Relaxed structures: Cmcm Pd3S(001) on P-3m1 Ge2Sb2Te5(0001)

5 cells of Pd3S(001) on 6 of Ge2Sb2Te5(0001), with [1-30] along [11-20]; the film is strained by −1.2% and −4.0% in the plane and +5.6% along its normal. The learned potential PET-MAD placed the film on the substrate, for up to three pairs of terminations. DFT then relaxed up to 6 Å on each side of the interface, with the rest of the substrate held and the rest of the film rigid, and the same atoms of each slab alone.

The interface (24 Ge, 60 Pd, 20 S, 24 Sb and 60 Te atoms), relaxed in r2SCAN+rVV10:
188
Lattice="-8.4865 0 0 2.1216 -11.0243 0 0 0 60.48" pbc="T T F"
Te -4.24 -9.797 7.849
Te 0.003 -9.797 7.849
Te -6.362 -6.122 7.849
Te -2.118 -6.122 7.849
Te -4.24 -2.448 7.849
Te 0.003 -2.448 7.849
Sb -6.359 -11.021 9.555
Sb -2.116 -11.021 9.555
Sb -4.238 -7.346 9.555
Sb 0.006 -7.346 9.555
Sb -6.359 -3.671 9.555
Sb -2.116 -3.671 9.555
Te -6.363 -8.572 11.571
Te -2.12 -8.572 11.571
Te -4.241 -4.898 11.571
Te 0.002 -4.898 11.571
Te -6.363 -1.223 11.571
Te -2.12 -1.223 11.571
Ge -4.243 -9.799 13.231
Ge 0 -9.799 13.231
Ge -6.365 -6.125 13.231
Ge -2.122 -6.125 13.231
Ge -4.243 -2.45 13.231
Ge 0 -2.45 13.231
Te -4.243 -7.35 14.949
Te 0 -7.35 14.949
Te -6.365 -3.675 14.949
Te -2.122 -3.675 14.949
Te -4.243 0 14.949
Te 0 0 14.949
Ge -6.365 -8.575 16.668
Ge -2.122 -8.575 16.668
Ge -4.243 -4.9 16.668
Ge 0 -4.9 16.668
Ge -6.365 -1.225 16.668
Ge -2.122 -1.225 16.668
Te -4.243 -9.799 18.327
Te 0 -9.799 18.327
Te -6.365 -6.125 18.327
Te -2.122 -6.125 18.327
Te -4.243 -2.45 18.327
Te 0 -2.45 18.327
Sb -4.243 -7.35 20.357
Sb 0 -7.35 20.357
Sb -6.365 -3.675 20.357
Sb -2.122 -3.675 20.357
Sb -4.243 0 20.357
Sb 0 0 20.357
Te -6.365 -8.575 22.059
Te -2.122 -8.575 22.059
Te -4.243 -4.9 22.059
Te 0 -4.9 22.059
Te -6.365 -1.225 22.059
Te -2.122 -1.225 22.059
Te -4.243 -9.799 25.17
Te 0 -9.799 25.17
Te -6.365 -6.125 25.17
Te -2.122 -6.125 25.17
Te -4.243 -2.45 25.17
Te 0 -2.45 25.17
Sb -4.243 -7.35 26.872
Sb 0 -7.35 26.872
Sb -6.365 -3.675 26.872
Sb -2.122 -3.675 26.872
Sb -4.243 0 26.872
Sb 0 0 26.872
Te -6.365 -8.575 28.902
Te -2.122 -8.575 28.902
Te -4.243 -4.9 28.902
Te 0 -4.9 28.902
Te -6.365 -1.225 28.902
Te -2.122 -1.225 28.902
Ge -4.243 -9.799 30.561
Ge 0 -9.799 30.561
Ge -6.365 -6.125 30.561
Ge -2.122 -6.125 30.561
Ge -4.243 -2.45 30.561
Ge 0 -2.45 30.561
Te -4.243 -7.35 32.28
Te 0 -7.35 32.28
Te -6.365 -3.675 32.28
Te -2.122 -3.675 32.28
Te -4.243 0 32.28
Te 0 0 32.28
Ge -6.365 -8.575 33.998
Ge -2.122 -8.575 33.998
Ge -4.243 -4.9 33.998
Ge 0 -4.9 33.998
Ge -6.365 -1.225 33.998
Ge -2.122 -1.225 33.998
Te -4.23 -9.814 35.638
Te -0.01 -9.83 35.591
Te -6.41 -6.15 35.71
Te -2.174 -6.123 35.653
Te -4.188 -2.496 35.654
Te -0.01 -2.443 35.656
Sb -0.056 -7.369 37.461
Sb 2.094 -11.011 37.6
Sb -2.086 -11.002 37.684
Sb -2.206 -3.599 37.711
Sb -6.287 -3.751 37.824
Sb -4.462 -6.723 38.175
Te -2.404 -8.67 39.423
Te -6.476 -8.536 39.44
Te 0.039 -5.113 39.368
Te -6.454 -1.17 39.451
Te -1.82 -1.279 39.606
Pd -5.806 -5.164 40.036
Te -3.277 -4.784 40.262
Pd -4.038 -0.146 40.482
Pd -0.233 -7.621 40.788
Pd -4.519 -9.758 40.95
Pd -7.65 -3.034 40.943
Pd -0.991 -1.405 42.291
Pd -0.051 -9.936 42.418
Pd -1.869 -5.837 42.377
S -6.244 -10.38 42.503
Pd -6.516 -8.05 42.493
S -5.431 -5.993 42.484
S -4.5 -1.532 42.503
Pd 0.831 -5.489 42.638
S -0.698 -3.735 42.59
Pd -2.957 -3.31 42.612
S -1.573 -8.172 42.683
Pd -3.827 -7.691 42.713
Pd -6.774 -1.067 42.738
Pd -5.594 -3.62 42.769
Pd -2.667 -10.213 42.975
Pd -3.978 -5.346 44.23
Pd -3.03 -0.942 44.184
Pd -4.97 -9.679 44.287
Pd -0.141 -7.494 44.254
Pd -7.845 -3.078 44.283
Pd -1.222 -9.535 45.85
Pd -4.172 -2.915 45.801
Pd -5.315 -0.37 45.769
S -3.464 -9.044 45.907
Pd -5.026 -7.318 45.916
Pd -2.351 -6.984 45.864
S 1.246 -6.821 45.93
Pd -0.36 -5.122 45.905
Pd -6.162 -4.768 45.873
S -2.595 -4.633 45.906
Pd -1.513 -2.57 45.925
S -6.403 -2.421 45.918
Pd -7.994 -0.71 45.938
S -1.737 -0.213 45.913
Pd 1.434 -9.176 45.973
Pd -4.886 -9.727 47.55
Pd -0.218 -7.522 47.55
Pd -4.037 -5.318 47.55
Pd -7.856 -3.113 47.55
Pd -3.189 -0.908 47.55
S -6.309 -10.408 49.195
Pd -2.728 -10.246 49.237
Pd -0.04 -9.92 49.221
S -1.641 -8.203 49.195
Pd -6.547 -8.041 49.237
Pd -3.858 -7.715 49.221
S -5.46 -5.998 49.195
Pd -1.879 -5.836 49.237
Pd 0.809 -5.51 49.221
S -0.793 -3.793 49.195
Pd -5.698 -3.631 49.237
Pd -3.01 -3.305 49.221
S -4.612 -1.589 49.195
Pd -1.03 -1.426 49.237
Pd -6.829 -1.1 49.221
Pd -4.923 -9.749 50.885
Pd -0.255 -7.545 50.885
Pd -4.074 -5.34 50.885
Pd 0.594 -3.135 50.885
Pd -3.225 -0.93 50.885
Pd -1.359 -9.591 52.38
Pd 1.331 -9.263 52.43
Pd -5.177 -7.386 52.38
Pd -2.488 -7.058 52.43
Pd -0.51 -5.181 52.38
Pd -6.306 -4.853 52.43
Pd -4.329 -2.976 52.38
Pd -1.639 -2.649 52.43
Pd -8.148 -0.771 52.38
Pd -5.458 -0.444 52.43
S -3.573 -9.099 52.648
S 1.094 -6.894 52.648
S -2.724 -4.689 52.648
S -6.543 -2.485 52.648
S -1.876 -0.28 52.648

The strained slab of Cmcm Pd3S(001) alone (60 Pd and 20 S atoms), relaxed in r2SCAN+rVV10:
80
Lattice="-8.4865 0 0 2.1216 -11.0243 0 0 0 25.6" pbc="T T F"
S -2.24 -8.553 6.787
Pd -7.36 -2.427 7.393
Pd -4.126 -9.618 7.584
Pd 0.895 -5.395 7.595
Pd -1.438 -10.525 7.724
Pd -0.497 -7.782 7.967
Pd -3.206 -7.093 8.333
S -5.159 -5.893 8.304
S -0.501 -3.685 8.283
S -4.223 -1.662 8.336
Pd -6.233 -7.898 8.358
S -5.962 -10.632 8.488
Pd -2.775 -3.429 8.617
Pd -1.034 -1.366 8.644
Pd -5.457 -3.647 8.777
Pd -6.175 -0.823 9.27
Pd 0.615 -9.823 9.421
Pd -1.266 -5.529 9.407
Pd -2.353 -9.261 9.904
Pd -6.762 -5.851 10.051
Pd -7.807 -3.099 10.223
Pd -3.911 -5.327 10.349
Pd -3.178 -0.886 10.283
Pd -5.153 -9.523 10.383
Pd -0.239 -7.657 10.624
Pd -4.225 -2.86 11.942
S -3.531 -9.02 11.967
Pd -0.39 -5.07 12.042
Pd -1.521 -2.558 12.004
S -6.506 -2.393 12.008
Pd -8.06 -0.667 12.04
Pd -5.38 -0.342 11.986
S -1.837 -0.231 12.046
Pd -5.067 -7.269 12.107
Pd -2.412 -6.963 12.057
S -2.649 -4.581 12.101
Pd 1.386 -9.19 12.244
S 1.214 -6.793 12.17
Pd -1.304 -9.536 12.423
Pd -6.195 -4.69 12.369
Pd -4.906 -9.683 13.764
Pd -0.238 -7.478 13.764
Pd -4.057 -5.273 13.764
Pd -7.876 -3.068 13.764
Pd -3.208 -0.864 13.764
S -6.329 -10.364 15.41
Pd -0.059 -9.875 15.435
S -1.661 -8.159 15.41
Pd -3.878 -7.67 15.435
S -5.48 -5.954 15.41
Pd 0.79 -5.466 15.435
S -0.812 -3.749 15.41
Pd -3.029 -3.261 15.435
S -4.631 -1.544 15.41
Pd -6.848 -1.056 15.435
Pd -2.747 -10.201 15.452
Pd -6.566 -7.997 15.452
Pd -1.899 -5.792 15.452
Pd -5.718 -3.587 15.452
Pd -1.05 -1.382 15.452
Pd -4.942 -9.705 17.099
Pd -0.275 -7.5 17.099
Pd -4.094 -5.295 17.099
Pd 0.574 -3.091 17.099
Pd -3.245 -0.886 17.099
Pd -1.378 -9.546 18.595
Pd 1.312 -9.219 18.645
Pd -5.197 -7.342 18.595
Pd -2.507 -7.014 18.645
Pd -0.529 -5.137 18.595
Pd -6.326 -4.809 18.645
Pd -4.348 -2.932 18.595
Pd -1.658 -2.604 18.645
Pd -8.167 -0.727 18.595
Pd -5.477 -0.399 18.645
S -3.593 -9.055 18.862
S 1.075 -6.85 18.862
S -2.744 -4.645 18.862
S -6.563 -2.44 18.862
S -1.895 -0.236 18.862

The interface (24 Ge, 60 Pd, 20 S, 24 Sb and 60 Te atoms), relaxed in r2SCAN+rVV10:
188
Lattice="-8.4865 0 0 2.1216 -11.0243 0 0 0 60.48" pbc="T T F"
Te -4.24 -9.797 7.258
Te 0.003 -9.797 7.258
Te -6.362 -6.122 7.258
Te -2.118 -6.122 7.258
Te -4.24 -2.448 7.258
Te 0.003 -2.448 7.258
Sb -6.359 -11.021 8.964
Sb -2.116 -11.021 8.964
Sb -4.238 -7.346 8.964
Sb 0.006 -7.346 8.964
Sb -6.359 -3.671 8.964
Sb -2.116 -3.671 8.964
Te -6.363 -8.572 10.98
Te -2.12 -8.572 10.98
Te -4.241 -4.898 10.98
Te 0.002 -4.898 10.98
Te -6.363 -1.223 10.98
Te -2.12 -1.223 10.98
Ge -4.243 -9.799 12.64
Ge 0 -9.799 12.64
Ge -6.365 -6.125 12.64
Ge -2.122 -6.125 12.64
Ge -4.243 -2.45 12.64
Ge 0 -2.45 12.64
Te -4.243 -7.35 14.359
Te 0 -7.35 14.359
Te -6.365 -3.675 14.359
Te -2.122 -3.675 14.359
Te -4.243 0 14.359
Te 0 0 14.359
Ge -6.365 -8.575 16.077
Ge -2.122 -8.575 16.077
Ge -4.243 -4.9 16.077
Ge 0 -4.9 16.077
Ge -6.365 -1.225 16.077
Ge -2.122 -1.225 16.077
Te -4.243 -9.799 17.737
Te 0 -9.799 17.737
Te -6.365 -6.125 17.737
Te -2.122 -6.125 17.737
Te -4.243 -2.45 17.737
Te 0 -2.45 17.737
Sb -4.243 -7.35 19.766
Sb 0 -7.35 19.766
Sb -6.365 -3.675 19.766
Sb -2.122 -3.675 19.766
Sb -4.243 0 19.766
Sb 0 0 19.766
Te -6.365 -8.575 21.469
Te -2.122 -8.575 21.469
Te -4.243 -4.9 21.469
Te 0 -4.9 21.469
Te -6.365 -1.225 21.469
Te -2.122 -1.225 21.469
Te -4.243 -9.799 24.579
Te 0 -9.799 24.579
Te -6.365 -6.125 24.579
Te -2.122 -6.125 24.579
Te -4.243 -2.45 24.579
Te 0 -2.45 24.579
Sb -4.243 -7.35 26.282
Sb 0 -7.35 26.282
Sb -6.365 -3.675 26.282
Sb -2.122 -3.675 26.282
Sb -4.243 0 26.282
Sb 0 0 26.282
Te -6.365 -8.575 28.311
Te -2.122 -8.575 28.311
Te -4.243 -4.9 28.311
Te 0 -4.9 28.311
Te -6.365 -1.225 28.311
Te -2.122 -1.225 28.311
Ge -4.243 -9.799 29.97
Ge 0 -9.799 29.97
Ge -6.365 -6.125 29.97
Ge -2.122 -6.125 29.97
Ge -4.243 -2.45 29.97
Ge 0 -2.45 29.97
Te -4.243 -7.35 31.689
Te 0 -7.35 31.689
Te -6.365 -3.675 31.689
Te -2.122 -3.675 31.689
Te -4.243 0 31.689
Te 0 0 31.689
Ge -6.365 -8.575 33.408
Ge -2.122 -8.575 33.408
Ge -4.243 -4.9 33.408
Ge 0 -4.9 33.408
Ge -6.365 -1.225 33.408
Ge -2.122 -1.225 33.408
Te -0.013 -9.822 35.041
Te -6.366 -6.114 35.045
Te -4.261 -9.833 35.102
Te -2.12 -6.142 35.075
Te -4.204 -2.461 35.056
Te 0.027 -2.471 35.06
Sb -0.006 -7.347 37.015
Sb -4.266 -7.354 37.081
Sb -6.353 -3.683 37.068
Sb -2.099 -3.628 37.143
Sb -4.245 -0.014 37.099
Sb 2.097 -11.004 37.214
Te -2.139 -8.557 38.688
Te 0.101 -4.953 38.772
Te -4.18 -4.902 38.848
Te -6.361 -8.606 38.902
Te -6.395 -1.201 38.858
Te -2.172 -1.274 38.992
Pd -2.461 -2.632 41.443
Pd -4.481 -4.518 41.546
Pd -5.398 -8.96 41.591
Pd -6.352 -0.514 41.577
S -0.148 -0.019 41.596
S -5.623 -6.603 41.682
Pd -7.184 -4.883 41.736
S -4.731 -2.193 41.713
Pd -3.669 -0.126 41.748
S -1.796 -8.806 41.785
S -0.977 -4.382 41.77
Pd 0.436 -9.273 41.899
Pd -3.397 -7.107 41.912
Pd -0.72 -6.72 41.908
Pd 0.165 -2.369 41.956
Pd -3.252 -9.531 43.369
Pd -6.967 -7.274 43.405
Pd -2.409 -4.993 43.398
Pd -6.075 -2.901 43.393
Pd -1.508 -0.685 43.359
S -4.642 -10.188 45.036
Pd -1.038 -10.022 44.982
Pd 1.625 -9.685 45.025
S 0.056 -7.96 45.031
Pd -2.182 -7.471 44.984
S -3.785 -5.768 45.048
Pd -0.192 -5.612 44.965
S -7.569 -3.553 45.009
S -2.914 -1.349 45.025
Pd -7.817 -1.218 44.977
Pd -4.843 -7.835 45.054
Pd -6.004 -5.27 45.077
Pd -3.984 -3.409 45.092
Pd -1.319 -3.059 45.073
Pd -5.148 -0.855 45.052
Pd -3.183 -9.494 46.681
Pd -7.002 -7.289 46.681
Pd -2.335 -5.084 46.681
Pd -6.154 -2.879 46.681
Pd -1.486 -0.675 46.681
S 2.054 -11.019 48.336
Pd 0.449 -9.307 48.338
Pd -5.351 -8.978 48.344
S -1.765 -8.814 48.336
Pd -3.37 -7.102 48.338
Pd -0.683 -6.773 48.344
S -5.584 -6.609 48.336
Pd -7.189 -4.897 48.338
Pd -4.502 -4.568 48.344
S -0.916 -4.404 48.336
Pd -2.522 -2.692 48.338
Pd 0.165 -2.363 48.344
S -4.735 -2.199 48.336
Pd -6.341 -0.487 48.338
Pd -3.654 -0.158 48.344
Pd -3.179 -9.489 49.999
Pd -6.998 -7.284 49.999
Pd -2.331 -5.08 49.999
Pd -6.149 -2.875 49.999
Pd -1.482 -0.67 49.999
Pd -0.991 -9.997 51.64
Pd 1.696 -9.665 51.641
Pd -4.81 -7.792 51.64
Pd -2.123 -7.46 51.641
Pd -0.142 -5.587 51.64
Pd -5.942 -5.255 51.641
Pd -3.961 -3.382 51.64
Pd -1.274 -3.051 51.641
Pd -7.78 -1.177 51.64
Pd -5.093 -0.846 51.641
S -4.589 -10.171 51.695
S 0.078 -7.966 51.695
S -3.741 -5.761 51.695
S -7.56 -3.556 51.695
S -2.892 -1.351 51.695
Pd -3.15 -9.468 53.219
Pd -6.969 -7.263 53.219
Pd -2.302 -5.058 53.219
Pd -6.12 -2.854 53.219
Pd -1.453 -0.649 53.219

The strained slab of Cmcm Pd3S(001) alone (60 Pd and 20 S atoms), relaxed in r2SCAN+rVV10:
80
Lattice="-8.4865 0 0 2.1216 -11.0243 0 0 0 25.6" pbc="T T F"
S -1.997 -8.91 6.928
S -5.815 -6.705 6.928
S -1.148 -4.501 6.928
S -4.967 -2.296 6.928
S -0.299 -0.091 6.928
Pd -5.586 -9.076 7.324
Pd -0.918 -6.871 7.324
Pd -4.737 -4.666 7.323
Pd -0.069 -2.461 7.323
Pd -3.889 -0.256 7.324
Pd 0.219 -9.408 7.353
Pd -3.599 -7.203 7.353
Pd -7.418 -4.999 7.352
Pd -2.751 -2.794 7.351
Pd -6.57 -0.589 7.352
Pd -3.311 -9.55 8.775
Pd 1.357 -7.345 8.775
Pd -2.462 -5.139 8.775
Pd -6.281 -2.935 8.775
Pd -1.614 -0.731 8.775
Pd -1.096 -10.048 10.363
Pd 1.573 -9.71 10.368
Pd -4.915 -7.843 10.364
Pd -2.245 -7.505 10.368
Pd -0.248 -5.639 10.363
Pd -6.064 -5.3 10.369
Pd -4.067 -3.434 10.363
Pd -1.397 -3.095 10.37
Pd -7.886 -1.229 10.364
Pd -5.216 -0.89 10.369
S -4.68 -10.193 10.476
S -0.012 -7.988 10.476
S -3.831 -5.783 10.476
S -7.65 -3.579 10.476
S -2.983 -1.374 10.476
Pd -3.221 -9.506 12.082
Pd -7.04 -7.301 12.082
Pd -2.372 -5.096 12.082
Pd -6.191 -2.891 12.082
Pd -1.524 -0.686 12.082
Pd 0.411 -9.319 13.738
Pd -5.388 -8.99 13.744
S -1.802 -8.825 13.737
Pd -3.408 -7.114 13.738
Pd -0.721 -6.785 13.744
S -5.621 -6.621 13.737
Pd -7.227 -4.909 13.738
Pd -4.54 -4.58 13.744
S -0.954 -4.416 13.737
Pd -2.559 -2.704 13.738
Pd 0.128 -2.375 13.744
S -4.773 -2.211 13.737
Pd -6.378 -0.499 13.738
Pd -3.691 -0.17 13.744
S -0.105 -0.006 13.737
Pd -3.217 -9.501 15.4
Pd -7.036 -7.296 15.4
Pd -2.368 -5.091 15.4
Pd -6.187 -2.886 15.4
Pd -1.52 -0.681 15.4
Pd -1.028 -10.009 17.04
Pd 1.659 -9.677 17.042
Pd -4.847 -7.804 17.04
Pd -2.16 -7.472 17.042
Pd -0.18 -5.599 17.04
Pd -5.979 -5.267 17.042
Pd -3.999 -3.394 17.04
Pd -1.312 -3.062 17.042
Pd -7.818 -1.189 17.04
Pd -5.13 -0.857 17.042
S -4.627 -10.182 17.095
S 0.041 -7.977 17.095
S -3.778 -5.772 17.095
S -7.597 -3.568 17.095
S -2.93 -1.363 17.095
Pd -3.188 -9.48 18.619
Pd -7.007 -7.275 18.619
Pd -2.339 -5.07 18.619
Pd -6.158 -2.865 18.619
Pd -1.49 -0.66 18.619
